Relaxed structures from a DFT study of B on C's site at the threading edge (a-type) dislocation in SiC (P63mc)

They can include metastable forms and reference structures, such as a clean host or a free molecule. Learned potentials proposed many of the starting structures, and made any amorphous part.

The defect in the dipole's cell (BC239Si240, charge -1), relaxed in r2SCAN:
480
Lattice="13.9724 -16.1839 0.0157 16.7774 16.1839 -0.0009 0 0 10.0766" pbc="T T T"
Si 19.745 -5.709 0.017
Si 22.873 -5.696 0.015
Si 3.004 -3.281 0.005
Si 8.891 -3.329 0.009
Si 11.838 -3.195 0.009
Si 14.881 -3.141 0.009
Si 18.014 -3.04 0.015
Si 24.575 -3.033 0.013
Si 9.933 -0.516 0.006
Si 12.946 -0.44 0.006
Si 16.005 -0.385 0.011
Si 26.519 -0.398 0.016
Si 23.381 -0.281 0.034
Si 4.059 2.115 0.011
Si 7.651 2.111 0.023
Si 22.576 2.518 0.009
Si 16.812 13.039 0
Si 4.796 -0.778 0.078
Si 7.097 -0.798 0.11
Si 19.131 -0.267 0.105
C 5.947 -3.483 1.849
C 14.862 -13.963 1.898
C 13.506 -11.271 1.897
C 16.639 -11.304 1.907
C 10.44 -11.248 1.887
C 8.995 -8.601 1.883
C 12.037 -8.603 1.892
C 15.116 -8.584 1.9
C 18.234 -8.544 1.907
C 21.33 -8.505 1.911
C 7.475 -6.018 1.876
C 10.491 -5.963 1.888
C 13.518 -5.904 1.896
C 16.602 -5.839 1.901
C 19.75 -5.68 1.917
C 22.879 -5.684 1.915
C 8.888 -3.358 1.886
C 3.017 -3.278 1.887
C 11.831 -3.222 1.897
C 14.857 -3.167 1.9
C 17.975 -3.052 1.906
C 24.621 -3.055 1.906
C 21.353 -2.801 1.895
C 4.663 -0.693 1.926
C 7.265 -0.749 1.941
C 1.838 -0.497 1.874
C 10.007 -0.535 1.885
C 12.933 -0.452 1.889
C 15.915 -0.401 1.892
C 26.572 -0.408 1.902
C 29.609 -0.445 1.897
C 23.543 -0.294 1.894
C 18.852 -0.174 1.907
C 4.124 2.097 1.896
C 7.516 2.07 1.905
C 10.775 2.228 1.893
C 13.875 2.3 1.882
C 25.528 2.318 1.876
C 28.538 2.255 1.89
C 16.853 2.384 1.863
C 19.765 2.505 1.853
C 22.606 2.471 1.872
C 5.826 4.833 1.893
C 8.978 4.909 1.901
C 12.102 4.989 1.891
C 15.164 5.03 1.88
C 24.198 5.015 1.879
C 18.177 5.069 1.875
C 21.188 5.104 1.874
C 22.721 7.63 1.877
C 10.463 7.707 1.894
C 13.565 7.702 1.886
C 16.62 7.697 1.882
C 19.654 7.669 1.877
C 21.196 10.2 1.874
C 18.177 10.314 1.882
C 12.055 10.401 1.888
C 15.141 10.369 1.885
C 16.82 13.023 1.887
C 13.77 13.062 1.888
Si 13.228 -14.86 2.525
Si 11.931 -12.159 2.523
Si 15.029 -12.179 2.522
Si 10.501 -9.493 2.523
Si 13.567 -9.491 2.525
Si 16.675 -9.481 2.526
Si 19.792 -9.482 2.526
Si 8.993 -6.868 2.523
Si 5.942 -6.838 2.521
Si 12.021 -6.836 2.525
Si 15.086 -6.781 2.526
Si 18.209 -6.682 2.529
Si 21.315 -6.624 2.531
Si 4.442 -4.266 2.515
Si 7.444 -4.303 2.516
Si 10.404 -4.21 2.523
Si 13.391 -4.118 2.525
Si 16.484 -4.03 2.528
Si 26.13 -3.992 2.533
Si 19.699 -3.764 2.542
Si 22.924 -3.806 2.535
Si 5.958 -1.785 2.511
Si 8.704 -1.609 2.523
Si 3.183 -1.517 2.532
Si 11.543 -1.433 2.521
Si 14.516 -1.376 2.518
Si 17.593 -1.261 2.517
Si 24.939 -1.281 2.531
Si 28.022 -1.345 2.53
Si 21.721 -0.835 2.47
Si 5.745 0.955 2.466
Si 9.29 1.195 2.505
Si 2.386 1.252 2.503
Si 12.435 1.325 2.512
Si 15.469 1.379 2.508
Si 26.949 1.36 2.524
Si 18.395 1.492 2.488
Si 21.158 1.463 2.485
Si 23.974 1.46 2.512
Si 4.222 3.92 2.499
Si 7.427 3.911 2.5
Si 10.594 4.035 2.509
Si 13.683 4.09 2.511
Si 16.706 4.135 2.506
Si 25.663 4.075 2.518
Si 19.706 4.208 2.511
Si 22.66 4.181 2.516
Si 24.231 6.745 2.519
Si 8.925 6.754 2.515
Si 12.03 6.797 2.515
Si 15.103 6.8 2.515
Si 18.139 6.804 2.515
Si 21.181 6.813 2.52
Si 19.663 9.392 2.519
Si 10.461 9.544 2.517
Si 13.582 9.488 2.516
Si 16.641 9.452 2.517
Si 15.257 12.141 2.517
Si 18.264 12.063 2.52
Si 17.069 14.799 2.515
C 5.945 -1.874 4.328
C 13.276 -14.866 4.425
C 11.952 -12.167 4.419
C 15.046 -12.184 4.423
C 10.509 -9.5 4.414
C 13.573 -9.498 4.421
C 16.679 -9.486 4.429
C 19.793 -9.497 4.435
C 8.992 -6.883 4.406
C 5.938 -6.849 4.401
C 12.018 -6.849 4.416
C 15.078 -6.792 4.426
C 18.205 -6.697 4.437
C 21.313 -6.637 4.439
C 4.436 -4.295 4.388
C 7.444 -4.335 4.392
C 10.398 -4.239 4.406
C 13.366 -4.134 4.42
C 16.454 -4.046 4.432
C 26.147 -3.994 4.435
C 22.909 -3.785 4.449
C 8.733 -1.688 4.402
C 3.226 -1.539 4.406
C 11.507 -1.462 4.416
C 14.478 -1.399 4.415
C 28.064 -1.357 4.425
C 17.54 -1.306 4.412
C 24.967 -1.282 4.424
C 5.676 1.046 4.414
C 9.26 1.189 4.422
C 2.422 1.255 4.416
C 12.381 1.313 4.418
C 15.413 1.365 4.412
C 21.179 1.372 4.398
C 26.999 1.353 4.419
C 18.339 1.507 4.394
C 24.037 1.46 4.404
C 4.224 3.928 4.41
C 7.416 3.885 4.415
C 10.578 4.022 4.414
C 13.661 4.077 4.412
C 16.688 4.124 4.404
C 25.682 4.069 4.412
C 19.705 4.178 4.394
C 22.659 4.159 4.397
C 8.918 6.738 4.418
C 24.229 6.733 4.405
C 12.021 6.789 4.416
C 15.096 6.791 4.409
C 18.136 6.789 4.401
C 21.178 6.803 4.398
C 16.647 9.443 4.406
C 19.66 9.379 4.398
C 10.457 9.543 4.423
C 13.586 9.482 4.414
C 15.28 12.131 4.41
C 18.281 12.053 4.4
C 17.118 14.782 4.411
C 19.677 -3.79 4.453
B 21.519 -0.609 4.451
Si 14.889 -13.971 5.046
Si 10.45 -11.258 5.043
Si 13.517 -11.28 5.043
Si 16.643 -11.309 5.039
Si 8.992 -8.617 5.042
Si 12.038 -8.613 5.043
Si 15.115 -8.591 5.044
Si 18.234 -8.553 5.046
Si 21.329 -8.513 5.047
Si 7.47 -6.041 5.042
Si 10.485 -5.983 5.043
Si 13.507 -5.913 5.044
Si 16.592 -5.844 5.048
Si 19.742 -5.692 5.047
Si 5.943 -3.53 5.046
Si 8.879 -3.417 5.048
Si 3.041 -3.295 5.034
Si 11.804 -3.239 5.043
Si 14.826 -3.174 5.044
Si 4.779 -0.711 5.001
Si 12.888 -0.469 5.046
Si 15.89 -0.406 5.041
Si 26.602 -0.412 5.046
Si 23.52 -0.253 5.039
Si 18.88 -0.18 4.991
Si 7.507 2.029 5.037
Si 4.12 2.111 5.02
Si 10.753 2.219 5.037
Si 28.567 2.242 5.046
Si 13.846 2.281 5.038
Si 25.552 2.307 5.047
Si 16.83 2.359 5.044
Si 19.773 2.423 5.033
Si 22.607 2.399 5.023
Si 5.824 4.822 5.03
Si 8.97 4.887 5.027
Si 12.092 4.976 5.032
Si 15.156 5.013 5.034
Si 18.176 5.039 5.032
Si 24.195 4.989 5.038
Si 21.184 5.072 5.03
Si 22.714 7.613 5.038
Si 10.458 7.699 5.033
Si 13.565 7.694 5.034
Si 16.622 7.683 5.034
Si 19.653 7.653 5.036
Si 21.192 10.182 5.039
Si 18.186 10.304 5.035
Si 12.06 10.403 5.037
Si 15.152 10.361 5.035
Si 16.849 13.014 5.035
Si 13.796 13.06 5.034
Si 22.87 -5.673 5.051
Si 17.946 -3.053 5.052
Si 24.629 -3.032 5.052
Si 21.281 -2.76 5.106
Si 7.246 -1.007 5.093
Si 9.947 -0.555 5.064
Si 1.913 -0.508 5.056
Si 29.66 -0.454 5.053
C 14.877 -13.964 6.941
C 13.51 -11.267 6.933
C 16.634 -11.3 6.935
C 10.447 -11.245 6.929
C 9.002 -8.585 6.922
C 12.038 -8.595 6.93
C 15.114 -8.582 6.937
C 18.233 -8.56 6.945
C 21.331 -8.521 6.947
C 7.478 -6.005 6.916
C 10.485 -5.948 6.925
C 13.51 -5.896 6.934
C 16.601 -5.843 6.945
C 19.742 -5.715 6.949
C 5.946 -3.503 6.908
C 3.036 -3.288 6.904
C 8.858 -3.348 6.915
C 11.8 -3.216 6.927
C 14.84 -3.163 6.935
C 24.602 -3.047 6.95
C 5.124 -0.787 6.875
C 6.761 -0.806 6.89
C 2.039 -0.511 6.938
C 9.793 -0.541 6.941
C 12.855 -0.461 6.933
C 29.69 -0.451 6.94
C 15.893 -0.414 6.925
C 26.619 -0.414 6.935
C 18.933 -0.322 6.872
C 23.588 -0.319 6.93
C 4.116 2.118 6.925
C 7.586 2.1 6.934
C 10.792 2.239 6.933
C 13.874 2.295 6.928
C 16.871 2.349 6.924
C 25.538 2.308 6.932
C 28.557 2.251 6.935
C 19.76 2.537 6.898
C 22.638 2.524 6.89
C 5.834 4.813 6.932
C 8.995 4.918 6.923
C 12.109 4.995 6.924
C 15.17 5.025 6.921
C 24.209 5.042 6.916
C 18.172 5.089 6.91
C 21.187 5.148 6.899
C 10.466 7.707 6.928
C 13.569 7.707 6.925
C 16.62 7.71 6.918
C 19.65 7.691 6.911
C 22.722 7.655 6.914
C 21.193 10.211 6.912
C 18.182 10.325 6.915
C 12.053 10.409 6.931
C 15.148 10.379 6.923
C 16.848 13.027 6.919
C 13.783 13.068 6.924
C 22.87 -5.694 6.951
C 17.975 -3.066 6.951
C 21.283 -2.841 6.997
Si 4.571 -2.498 7.545
Si 21.202 3.45 7.55
Si 16.53 -13.104 7.568
Si 13.367 -13.046 7.567
Si 11.993 -10.367 7.564
Si 15.086 -10.384 7.564
Si 18.232 -10.415 7.567
Si 8.964 -10.322 7.562
Si 7.484 -7.722 7.562
Si 10.516 -7.705 7.563
Si 13.563 -7.686 7.564
Si 16.656 -7.66 7.566
Si 19.772 -7.583 7.568
Si 22.873 -7.553 7.569
Si 5.95 -5.189 7.563
Si 8.953 -5.096 7.567
Si 11.957 -5.002 7.563
Si 15.011 -4.959 7.565
Si 18.118 -4.872 7.569
Si 24.487 -4.841 7.57
Si 21.298 -4.735 7.58
Si 7.331 -2.544 7.569
Si 10.233 -2.325 7.564
Si 13.242 -2.252 7.562
Si 16.311 -2.195 7.565
Si 26.26 -2.183 7.569
Si 19.481 -2.053 7.579
Si 23.079 -2.055 7.577
Si 3.756 0.343 7.566
Si 8.079 0.343 7.585
Si 0.567 0.447 7.559
Si 11.224 0.459 7.568
Si 14.287 0.513 7.564
Si 25.18 0.544 7.572
Si 28.221 0.482 7.569
Si 17.3 0.58 7.556
Si 22.342 0.834 7.564
Si 20.118 0.853 7.566
Si 5.844 2.94 7.568
Si 9.127 3.106 7.556
Si 12.281 3.2 7.557
Si 15.328 3.247 7.559
Si 27.085 3.175 7.566
Si 24.133 3.31 7.558
Si 18.27 3.355 7.554
Si 7.39 5.798 7.553
Si 10.522 5.881 7.552
Si 13.622 5.919 7.554
Si 22.715 5.938 7.559
Si 16.655 5.954 7.554
Si 19.666 5.971 7.556
Si 21.188 8.496 7.558
Si 12.023 8.61 7.554
Si 15.105 8.606 7.554
Si 18.146 8.578 7.555
Si 19.725 11.149 7.555
Si 13.637 11.289 7.554
Si 16.705 11.256 7.554
Si 18.422 13.898 7.554
Si 15.383 13.96 7.553
C 8.955 -10.314 9.445
C 7.488 -7.703 9.442
C 5.955 -5.156 9.434
C 8.97 -5.077 9.45
C 4.515 -2.482 9.428
C 7.388 -2.501 9.437
C 3.567 0.373 9.434
C 8.271 0.383 9.442
C 11.328 0.484 9.449
C 17.431 0.601 9.435
C 22.049 0.842 9.448
C 20.41 0.854 9.447
C 27.053 3.19 9.45
C 15.366 3.269 9.441
C 24.104 3.317 9.431
C 18.306 3.368 9.422
C 21.207 3.504 9.415
C 13.634 5.931 9.449
C 16.667 5.964 9.441
C 19.67 5.994 9.434
C 22.722 5.961 9.436
C 21.194 8.512 9.439
C 15.104 8.615 9.448
C 18.143 8.589 9.442
C 19.712 11.157 9.444
C 16.69 11.268 9.448
C 18.373 13.911 9.446
C 15.338 13.969 9.449
C 14.443 -15.722 9.458
C 16.503 -13.094 9.471
C 13.333 -13.034 9.461
C 11.983 -10.356 9.456
C 15.077 -10.376 9.466
C 18.232 -10.416 9.473
C 10.519 -7.695 9.452
C 13.565 -7.675 9.461
C 16.661 -7.655 9.468
C 19.772 -7.576 9.476
C 22.875 -7.551 9.476
C 11.973 -4.984 9.458
C 15.028 -4.946 9.463
C 18.132 -4.864 9.471
C 24.477 -4.841 9.471
C 21.303 -4.744 9.484
C 10.283 -2.3 9.454
C 13.29 -2.234 9.459
C 16.36 -2.18 9.466
C 26.218 -2.178 9.469
C 19.542 -2.053 9.492
C 23.032 -2.067 9.477
C 14.372 0.534 9.452
C 28.144 0.494 9.46
C 25.063 0.562 9.459
C 5.848 2.9 9.466
C 9.157 3.124 9.464
C 12.317 3.219 9.454
C 7.391 5.799 9.461
C 10.532 5.892 9.458
C 12.023 8.616 9.453
C 13.622 11.296 9.451
Si 14.827 -13.958 10.085
Si 13.491 -11.26 10.083
Si 16.619 -11.293 10.086
Si 10.426 -11.237 10.08
Si 8.995 -8.579 10.081
Si 12.034 -8.587 10.082
Si 15.112 -8.573 10.083
Si 18.234 -8.552 10.085
Si 21.332 -8.511 10.088
Si 7.478 -5.983 10.081
Si 10.495 -5.939 10.082
Si 13.524 -5.882 10.083
Si 16.614 -5.827 10.083
Si 5.946 -3.44 10.063
Si 21.299 -2.862 10.084
Si 1.907 -0.498 10.069
Si 29.605 -0.44 10.088
Si 10.849 2.253 10.078
Si 13.934 2.309 10.073
Si 25.481 2.318 10.077
Si 28.505 2.259 10.082
Si 16.936 2.362 10.064
Si 19.826 2.534 10.072
Si 5.834 4.814 10.07
Si 9.011 4.933 10.077
Si 12.131 5.007 10.073
Si 15.192 5.036 10.071
Si 24.19 5.04 10.079
Si 18.195 5.092 10.074
Si 21.191 5.166 10.082
Si 10.473 7.714 10.073
Si 13.574 7.716 10.072
Si 16.625 7.713 10.074
Si 19.655 7.703 10.077
Si 22.726 7.666 10.078
Si 21.198 10.232 10.077
Si 18.172 10.33 10.076
Si 12.045 10.418 10.071
Si 15.137 10.387 10.074
Si 13.749 13.08 10.075

The defect in the dipole's cell (BC239Si240, charge -1), relaxed in r2SCAN:
480
Lattice="13.9724 -16.1839 0.0157 16.7774 16.1839 -0.0009 0 0 10.0766" pbc="T T T"
Si 3.009 -3.272 0.007
Si 8.905 -3.332 0.009
Si 11.854 -3.2 0.008
Si 9.945 -0.524 0.007
Si 26.525 -0.406 0.013
Si 23.402 -0.286 0.015
Si 4.05 2.11 0.01
Si 7.648 2.098 0.023
Si 21.187 5.192 0.007
Si 16.812 13.045 0.001
Si 4.808 -0.774 0.078
Si 7.113 -0.804 0.112
Si 19.174 -0.262 0.083
C 22.587 2.488 1.85
C 14.845 -13.965 1.9
C 10.426 -11.253 1.89
C 13.495 -11.276 1.898
C 16.629 -11.311 1.908
C 8.999 -8.595 1.884
C 12.037 -8.607 1.893
C 15.116 -8.59 1.901
C 18.234 -8.564 1.907
C 21.333 -8.541 1.909
C 7.485 -6.01 1.878
C 10.504 -5.965 1.888
C 13.53 -5.907 1.896
C 16.617 -5.847 1.9
C 22.9 -5.76 1.906
C 19.761 -5.725 1.912
C 5.959 -3.473 1.851
C 8.908 -3.367 1.885
C 3.024 -3.264 1.889
C 11.851 -3.226 1.896
C 14.884 -3.168 1.898
C 18.016 -3.058 1.905
C 24.617 -3.08 1.908
C 21.386 -2.945 1.893
C 7.297 -0.763 1.936
C 4.678 -0.682 1.927
C 1.839 -0.493 1.876
C 10.03 -0.546 1.886
C 12.962 -0.457 1.89
C 15.962 -0.394 1.891
C 26.539 -0.414 1.903
C 29.595 -0.444 1.899
C 23.443 -0.312 1.902
C 18.933 -0.137 1.914
C 4.105 2.099 1.897
C 7.503 2.057 1.904
C 10.773 2.214 1.893
C 13.875 2.299 1.882
C 25.486 2.303 1.884
C 28.514 2.25 1.894
C 16.844 2.403 1.86
C 19.695 2.629 1.862
C 5.819 4.816 1.893
C 8.976 4.886 1.901
C 12.101 4.974 1.891
C 15.153 5.04 1.881
C 24.194 5.029 1.878
C 18.141 5.128 1.87
C 21.179 5.142 1.88
C 10.47 7.67 1.892
C 13.561 7.699 1.887
C 16.606 7.727 1.882
C 19.65 7.696 1.88
C 22.725 7.651 1.879
C 21.201 10.217 1.876
C 18.177 10.333 1.884
C 12.056 10.386 1.889
C 15.137 10.38 1.886
C 16.82 13.032 1.888
C 13.766 13.062 1.889
Si 13.208 -14.86 2.528
Si 11.917 -12.163 2.526
Si 15.017 -12.183 2.524
Si 10.498 -9.495 2.525
Si 13.565 -9.495 2.526
Si 16.671 -9.491 2.526
Si 19.79 -9.507 2.526
Si 9.001 -6.862 2.524
Si 5.948 -6.821 2.524
Si 12.03 -6.84 2.525
Si 15.095 -6.786 2.526
Si 18.216 -6.708 2.527
Si 21.327 -6.676 2.531
Si 4.45 -4.251 2.516
Si 7.455 -4.296 2.517
Si 10.422 -4.215 2.523
Si 13.412 -4.12 2.524
Si 16.511 -4.034 2.525
Si 26.139 -4.007 2.535
Si 22.968 -3.933 2.548
Si 19.722 -3.838 2.54
Si 5.977 -1.774 2.512
Si 8.728 -1.623 2.522
Si 3.192 -1.504 2.535
Si 11.567 -1.44 2.52
Si 14.553 -1.376 2.513
Si 17.655 -1.254 2.506
Si 24.91 -1.303 2.546
Si 28.005 -1.346 2.535
Si 5.709 0.977 2.472
Si 9.284 1.176 2.505
Si 2.37 1.256 2.506
Si 12.438 1.319 2.512
Si 15.473 1.389 2.504
Si 23.917 1.448 2.532
Si 26.919 1.357 2.529
Si 18.395 1.533 2.48
Si 4.209 3.916 2.501
Si 7.42 3.895 2.5
Si 10.593 4.018 2.51
Si 13.682 4.089 2.512
Si 25.643 4.069 2.523
Si 16.697 4.161 2.506
Si 22.653 4.226 2.527
Si 19.662 4.315 2.529
Si 8.929 6.724 2.516
Si 12.036 6.777 2.516
Si 15.1 6.811 2.516
Si 21.182 6.849 2.524
Si 24.232 6.761 2.524
Si 18.122 6.851 2.519
Si 19.665 9.416 2.522
Si 10.481 9.492 2.518
Si 13.587 9.485 2.518
Si 16.638 9.476 2.52
Si 15.257 12.149 2.52
Si 18.269 12.08 2.522
Si 17.065 14.806 2.518
Si 21.888 -1.246 2.65
Si 21.092 1.835 2.635
C 5.958 -1.862 4.329
C 13.26 -14.865 4.427
C 11.941 -12.17 4.422
C 15.036 -12.187 4.424
C 10.507 -9.503 4.416
C 13.573 -9.502 4.422
C 16.677 -9.494 4.429
C 19.792 -9.522 4.435
C 9.004 -6.872 4.407
C 12.028 -6.852 4.417
C 5.945 -6.829 4.403
C 15.09 -6.795 4.426
C 18.217 -6.716 4.434
C 21.328 -6.691 4.439
C 4.445 -4.278 4.389
C 7.456 -4.326 4.393
C 10.418 -4.24 4.406
C 13.389 -4.137 4.419
C 16.488 -4.046 4.43
C 26.166 -4.018 4.435
C 19.731 -3.829 4.444
C 8.754 -1.7 4.402
C 3.236 -1.525 4.409
C 11.524 -1.468 4.415
C 14.494 -1.404 4.411
C 28.067 -1.358 4.427
C 17.569 -1.309 4.397
C 21.987 -1.287 4.397
C 24.989 -1.307 4.429
C 5.654 1.057 4.416
C 9.257 1.175 4.422
C 2.408 1.26 4.417
C 12.381 1.307 4.418
C 26.974 1.347 4.422
C 15.406 1.378 4.41
C 23.973 1.424 4.412
C 18.307 1.574 4.39
C 21.125 1.689 4.372
C 4.213 3.924 4.411
C 7.41 3.868 4.415
C 10.577 4.006 4.415
C 13.66 4.074 4.413
C 25.663 4.06 4.417
C 16.673 4.161 4.406
C 22.673 4.221 4.405
C 19.651 4.3 4.399
C 8.923 6.707 4.419
C 12.033 6.763 4.416
C 15.094 6.804 4.411
C 18.116 6.847 4.403
C 21.178 6.843 4.401
C 24.239 6.762 4.408
C 19.663 9.407 4.4
C 10.491 9.471 4.422
C 13.597 9.476 4.415
C 16.645 9.47 4.407
C 15.285 12.139 4.411
C 18.288 12.07 4.402
C 17.12 14.79 4.413
C 22.987 -3.978 4.456
Si 14.874 -13.971 5.048
Si 10.437 -11.265 5.046
Si 13.508 -11.284 5.045
Si 16.634 -11.315 5.041
Si 8.999 -8.604 5.045
Si 12.039 -8.617 5.045
Si 15.117 -8.596 5.044
Si 18.236 -8.571 5.046
Si 21.332 -8.55 5.048
Si 7.48 -6.031 5.043
Si 10.498 -5.982 5.045
Si 13.519 -5.918 5.044
Si 16.609 -5.852 5.046
Si 19.764 -5.73 5.045
Si 5.954 -3.52 5.047
Si 8.897 -3.423 5.049
Si 3.049 -3.281 5.036
Si 11.823 -3.243 5.043
Si 14.852 -3.18 5.043
Si 4.792 -0.7 5.003
Si 12.895 -0.471 5.047
Si 15.865 -0.384 5.047
Si 26.602 -0.425 5.048
Si 23.495 -0.341 5.03
Si 7.496 2.016 5.039
Si 4.105 2.112 5.023
Si 10.749 2.207 5.038
Si 28.546 2.239 5.048
Si 13.837 2.285 5.04
Si 25.513 2.286 5.049
Si 16.797 2.409 5.05
Si 22.59 2.46 5.036
Si 19.729 2.558 5.024
Si 5.818 4.805 5.031
Si 8.968 4.864 5.027
Si 12.092 4.961 5.034
Si 15.143 5.03 5.037
Si 24.198 5.022 5.045
Si 18.143 5.113 5.043
Si 21.176 5.115 5.036
Si 22.719 7.636 5.042
Si 10.474 7.656 5.034
Si 13.564 7.691 5.036
Si 16.61 7.717 5.038
Si 19.649 7.683 5.039
Si 21.198 10.2 5.041
Si 18.188 10.324 5.037
Si 12.07 10.379 5.037
Si 15.152 10.373 5.038
Si 16.852 13.023 5.037
Si 13.801 13.057 5.036
Si 22.915 -5.78 5.055
Si 17.997 -3.067 5.051
Si 24.647 -3.08 5.051
Si 21.444 -2.929 5.065
Si 7.271 -1.023 5.099
Si 9.96 -0.563 5.063
Si 1.915 -0.503 5.058
Si 29.658 -0.453 5.055
Si 18.662 -0.066 5.089
C 14.866 -13.967 6.942
C 13.503 -11.272 6.935
C 16.627 -11.308 6.936
C 10.439 -11.248 6.932
C 9.006 -8.578 6.925
C 12.04 -8.598 6.931
C 15.115 -8.588 6.937
C 18.235 -8.577 6.944
C 21.333 -8.55 6.947
C 7.486 -5.998 6.917
C 10.496 -5.947 6.926
C 13.522 -5.899 6.934
C 16.613 -5.851 6.942
C 19.754 -5.743 6.946
C 5.955 -3.498 6.908
C 8.872 -3.35 6.915
C 3.042 -3.278 6.905
C 11.816 -3.219 6.927
C 14.861 -3.165 6.933
C 18.002 -3.073 6.943
C 24.605 -3.066 6.949
C 5.133 -0.783 6.876
C 6.772 -0.808 6.89
C 2.039 -0.508 6.939
C 9.803 -0.549 6.94
C 12.865 -0.465 6.932
C 15.901 -0.407 6.926
C 26.608 -0.419 6.937
C 29.684 -0.45 6.942
C 18.936 -0.317 6.861
C 23.56 -0.335 6.91
C 4.107 2.115 6.926
C 7.583 2.089 6.936
C 10.792 2.229 6.934
C 28.542 2.248 6.937
C 13.871 2.296 6.93
C 25.518 2.302 6.934
C 16.858 2.373 6.927
C 22.625 2.546 6.897
C 19.732 2.598 6.869
C 5.829 4.796 6.932
C 8.993 4.9 6.923
C 12.107 4.984 6.926
C 15.16 5.037 6.923
C 18.151 5.128 6.918
C 24.208 5.057 6.922
C 21.181 5.176 6.903
C 10.47 7.679 6.93
C 13.566 7.706 6.927
C 16.61 7.732 6.92
C 19.646 7.713 6.914
C 22.725 7.672 6.917
C 21.198 10.225 6.914
C 18.183 10.34 6.917
C 12.056 10.396 6.931
C 15.146 10.388 6.925
C 16.849 13.034 6.92
C 13.783 13.067 6.925
C 22.885 -5.745 6.955
C 21.321 -2.882 6.965
Si 4.58 -2.492 7.547
Si 20.094 0.909 7.535
Si 16.52 -13.11 7.57
Si 13.354 -13.05 7.568
Si 11.987 -10.371 7.566
Si 15.08 -10.39 7.565
Si 18.228 -10.43 7.567
Si 8.962 -10.315 7.567
Si 7.489 -7.714 7.564
Si 10.521 -7.704 7.565
Si 13.566 -7.691 7.565
Si 16.661 -7.671 7.566
Si 19.777 -7.609 7.567
Si 22.878 -7.589 7.573
Si 5.958 -5.183 7.564
Si 8.964 -5.097 7.568
Si 11.969 -5.004 7.563
Si 15.025 -4.965 7.564
Si 18.135 -4.887 7.566
Si 24.49 -4.864 7.569
Si 21.317 -4.772 7.572
Si 7.343 -2.546 7.57
Si 10.247 -2.33 7.564
Si 13.258 -2.255 7.561
Si 16.333 -2.197 7.563
Si 26.256 -2.19 7.568
Si 19.517 -2.07 7.562
Si 23.08 -2.072 7.571
Si 3.757 0.341 7.567
Si 8.088 0.337 7.586
Si 0.562 0.446 7.561
Si 11.231 0.453 7.569
Si 14.288 0.517 7.568
Si 25.158 0.533 7.568
Si 28.211 0.478 7.571
Si 17.286 0.61 7.578
Si 22.317 0.839 7.551
Si 5.838 2.927 7.569
Si 9.124 3.092 7.557
Si 12.277 3.193 7.559
Si 27.068 3.17 7.568
Si 15.317 3.262 7.565
Si 24.121 3.321 7.563
Si 18.256 3.393 7.558
Si 21.186 3.473 7.552
Si 7.388 5.775 7.553
Si 10.521 5.861 7.554
Si 13.613 5.919 7.556
Si 16.639 5.98 7.56
Si 19.659 5.994 7.559
Si 22.713 5.954 7.563
Si 21.189 8.51 7.56
Si 12.021 8.598 7.556
Si 15.096 8.617 7.557
Si 18.142 8.595 7.557
Si 19.728 11.16 7.557
Si 13.634 11.289 7.555
Si 16.704 11.265 7.556
Si 18.424 13.903 7.556
Si 15.381 13.961 7.554
C 8.957 -10.304 9.448
C 7.495 -7.693 9.444
C 5.963 -5.15 9.436
C 4.524 -2.477 9.43
C 7.401 -2.504 9.436
C 3.57 0.369 9.435
C 8.284 0.376 9.442
C 11.338 0.476 9.449
C 17.422 0.612 9.442
C 22.176 0.855 9.423
C 15.355 3.279 9.443
C 24.107 3.336 9.435
C 18.283 3.408 9.421
C 21.205 3.542 9.416
C 16.647 5.99 9.442
C 19.662 6.017 9.438
C 22.724 5.983 9.44
C 21.195 8.527 9.442
C 15.092 8.625 9.449
C 18.137 8.605 9.445
C 19.715 11.168 9.447
C 16.687 11.275 9.45
C 18.376 13.915 9.447
C 15.336 13.969 9.45
C 14.442 -15.724 9.46
C 16.493 -13.101 9.473
C 13.322 -13.039 9.463
C 11.978 -10.36 9.458
C 15.071 -10.384 9.467
C 18.228 -10.432 9.473
C 10.525 -7.693 9.453
C 13.569 -7.68 9.461
C 16.663 -7.67 9.468
C 19.776 -7.604 9.474
C 22.878 -7.588 9.475
C 8.982 -5.077 9.45
C 11.985 -4.987 9.458
C 15.041 -4.953 9.462
C 18.141 -4.89 9.469
C 24.478 -4.861 9.471
C 21.317 -4.782 9.477
C 10.298 -2.305 9.453
C 13.307 -2.239 9.458
C 16.382 -2.186 9.463
C 26.214 -2.188 9.469
C 19.56 -2.106 9.483
C 23.035 -2.085 9.475
C 14.377 0.533 9.454
C 25.082 0.546 9.464
C 28.145 0.489 9.463
B 20.517 0.852 9.455
C 5.842 2.886 9.467
C 9.155 3.109 9.465
C 12.314 3.21 9.455
C 27.041 3.186 9.454
C 7.388 5.775 9.461
C 10.53 5.871 9.458
C 13.624 5.932 9.45
C 12.018 8.605 9.454
C 13.617 11.295 9.452
Si 14.816 -13.962 10.087
Si 13.482 -11.266 10.085
Si 16.611 -11.303 10.087
Si 10.418 -11.239 10.083
Si 8.999 -8.572 10.082
Si 12.035 -8.591 10.083
Si 15.112 -8.582 10.083
Si 18.234 -8.571 10.084
Si 21.333 -8.541 10.087
Si 7.486 -5.976 10.082
Si 10.505 -5.939 10.083
Si 13.533 -5.886 10.082
Si 16.623 -5.843 10.081
Si 19.754 -5.741 10.086
Si 22.883 -5.738 10.084
Si 5.955 -3.435 10.065
Si 14.9 -3.146 10.081
Si 18.04 -3.061 10.081
Si 24.573 -3.052 10.086
Si 21.313 -2.907 10.069
Si 1.909 -0.497 10.07
Si 12.958 -0.445 10.082
Si 16.018 -0.384 10.082
Si 29.605 -0.441 10.089
Si 10.849 2.242 10.079
Si 13.932 2.31 10.074
Si 25.465 2.313 10.078
Si 28.492 2.255 10.085
Si 16.933 2.38 10.059
Si 22.569 2.527 10.051
Si 19.806 2.561 10.065
Si 5.829 4.796 10.07
Si 9.009 4.913 10.077
Si 12.129 4.996 10.075
Si 15.183 5.047 10.072
Si 18.179 5.124 10.071
Si 24.189 5.054 10.077
Si 10.476 7.688 10.073
Si 13.569 7.715 10.074
Si 16.615 7.734 10.076
Si 19.651 7.723 10.08
Si 22.73 7.683 10.08
Si 21.202 10.244 10.079
Si 18.172 10.343 10.078
Si 12.045 10.406 10.072
Si 15.134 10.394 10.075
Si 13.747 13.077 10.075
